Relaxed surfaces of CdBeS2 (I-42d)

Miller indices refer to the conventional cell with roughly a = 5.5 Å, c = 9.7 Å. A slab's termination, or an adsorbate's site, needn't be the most stable one. Unless it was free, the lattice is the bulk crystal's, which may come from another functional.

A (102) slab (12 Be, 12 Cd and 24 S atoms), relaxed in r2SCAN+rVV10:
48
Lattice="5.4017 0 0 0 14.7328 0 0 0 24.0387" pbc="T T F"
S 4.183 2.137 6.966
S 4.427 5.493 7.173
S 3.673 12.839 7.218
S 3.928 8.816 7.477
Cd 5.17 0.002 7.659
Cd 5.128 10.936 7.727
Be 5.15 3.71 7.754
Be 5.135 7.257 7.845
Cd 2.814 1.739 9.05
Cd 2.786 5.424 9.057
S 1.334 7.458 9.077
Be 2.797 12.736 9.107
Be 2.733 9.045 9.171
S 1.731 10.9 9.193
S 1.093 3.565 9.279
S 1.468 14.359 9.431
S 4.137 12.842 10.79
S 4.453 1.554 11.015
Be 0.05 3.411 11.131
S 3.743 8.941 11.087
Cd 0.116 10.742 11.15
Be 0.087 14.446 11.074
Cd 0.032 7.069 11.22
S 4.048 4.979 11.259
Cd 2.733 1.444 12.819
S 1.347 3.534 12.78
Be 2.751 5.102 12.908
Cd 2.817 12.505 12.889
S 1.753 6.959 13.023
Be 2.788 8.8 12.965
S 1.042 14.305 12.952
S 1.436 10.404 13.249
S 4.169 8.887 14.607
S 3.794 4.948 14.76
S 4.432 12.346 14.846
Be 0.096 10.51 14.931
Be 0.032 14.201 14.868
S 4.035 1.055 14.961
Cd 0.085 3.089 14.982
Cd 0.114 6.774 14.989
Be 2.434 1.257 16.194
Be 2.449 4.803 16.285
Cd 2.427 12.31 16.312
Cd 2.47 8.511 16.38
S 1.227 14.43 16.562
S 0.972 10.407 16.821
S 1.726 3.02 16.866
S 1.482 6.377 17.073

A (001) slab (6 Be, 6 Cd and 12 S atoms), relaxed in r2SCAN+rVV10:
24
Lattice="5.4017 0 0 0 5.4017 0 0 0 29.4055" pbc="T T F"
S 2.07 1.417 6.92
Cd 0.197 2.287 8.122
Be 2.434 0.346 8.497
S 1.224 4.36 9.471
S 4.036 1.024 9.629
Cd 2.668 2.797 10.821
Be 5.381 5.37 10.872
S 1.019 1.347 12.111
S 4.383 4.046 12.158
Cd 2.686 0.003 13.429
Be 5.4 2.677 13.414
S 4.051 1.682 14.703
S 1.35 3.687 14.703
Cd 0.015 0.003 15.977
Be 2.702 2.677 15.992
S 3.719 4.046 17.248
S 1.682 1.347 17.295
Be 2.722 5.37 18.533
Cd 0.033 2.797 18.584
S 4.067 1.024 19.776
S 1.477 4.36 19.935
Be 0.267 0.346 20.909
Cd 2.504 2.287 21.284
S 0.631 1.417 22.486

A (102) slab (18 Be, 18 Cd and 36 S atoms), relaxed in r2SCAN+rVV10 with the first 24 atoms held:
72
Lattice="5.4017 0 0 0 14.7328 0 0 0 29.5478" pbc="T T F"
S 1.35 3.524 12.699
Cd 2.701 1.425 12.938
Be 2.701 5.108 12.938
S 1.701 6.95 12.938
Be 2.701 8.791 12.938
Cd 2.701 12.474 12.938
S 1 14.316 12.938
S 1.35 10.376 13.176
S 4.051 8.909 14.535
Cd 0 3.127 14.774
S 3.701 4.969 14.774
Cd 0 6.811 14.774
Be 0 10.494 14.774
S 4.402 12.335 14.774
Be 0 14.177 14.774
S 4.051 1.029 15.012
S 1.35 14.295 16.372
Be 2.701 1.147 16.61
S 1.701 2.989 16.61
Be 2.701 4.83 16.61
Cd 2.701 8.513 16.61
S 1 10.355 16.61
Cd 2.701 12.197 16.61
S 1.35 6.415 16.849
S 4.082 2.131 6.974
S 4.331 5.487 7.158
S 3.604 12.847 7.218
S 3.858 8.82 7.428
Cd 5.101 0.011 7.654
Be 5.064 3.708 7.731
Cd 5.06 10.937 7.689
Be 5.058 7.254 7.795
S 1.274 7.455 9.006
Cd 2.75 1.732 9.087
Cd 2.721 5.413 9.074
Be 2.663 9.046 9.126
Be 2.729 12.74 9.111
S 1.018 3.559 9.244
S 1.66 10.902 9.159
S 1.388 14.357 9.43
S 4.041 12.854 10.815
S 3.664 8.936 11.041
S 4.379 1.558 11.054
Be 5.398 3.406 11.094
Cd 5.369 7.08 11.134
Cd 0.016 10.753 11.087
Be 0.009 14.45 11.067
S 4.007 4.98 11.269
S 4.007 4.958 18.279
Cd 5.369 2.858 18.414
S 3.664 1.002 18.507
Be 5.398 6.532 18.454
S 4.379 8.381 18.494
Be 0.009 10.221 18.481
Cd 0.016 13.918 18.461
S 4.041 11.817 18.733
S 1.388 10.314 20.118
S 1.018 6.379 20.303
Be 2.663 0.892 20.422
Be 2.729 11.931 20.437
S 1.66 13.769 20.388
S 1.274 2.483 20.542
Cd 2.721 4.525 20.474
Cd 2.75 8.206 20.46
Be 5.058 2.684 21.753
Be 5.064 6.23 21.817
Cd 5.101 9.928 21.894
Cd 5.06 13.734 21.859
S 3.858 1.118 22.119
S 3.604 11.824 22.33
S 4.331 4.451 22.39
S 4.082 7.807 22.574
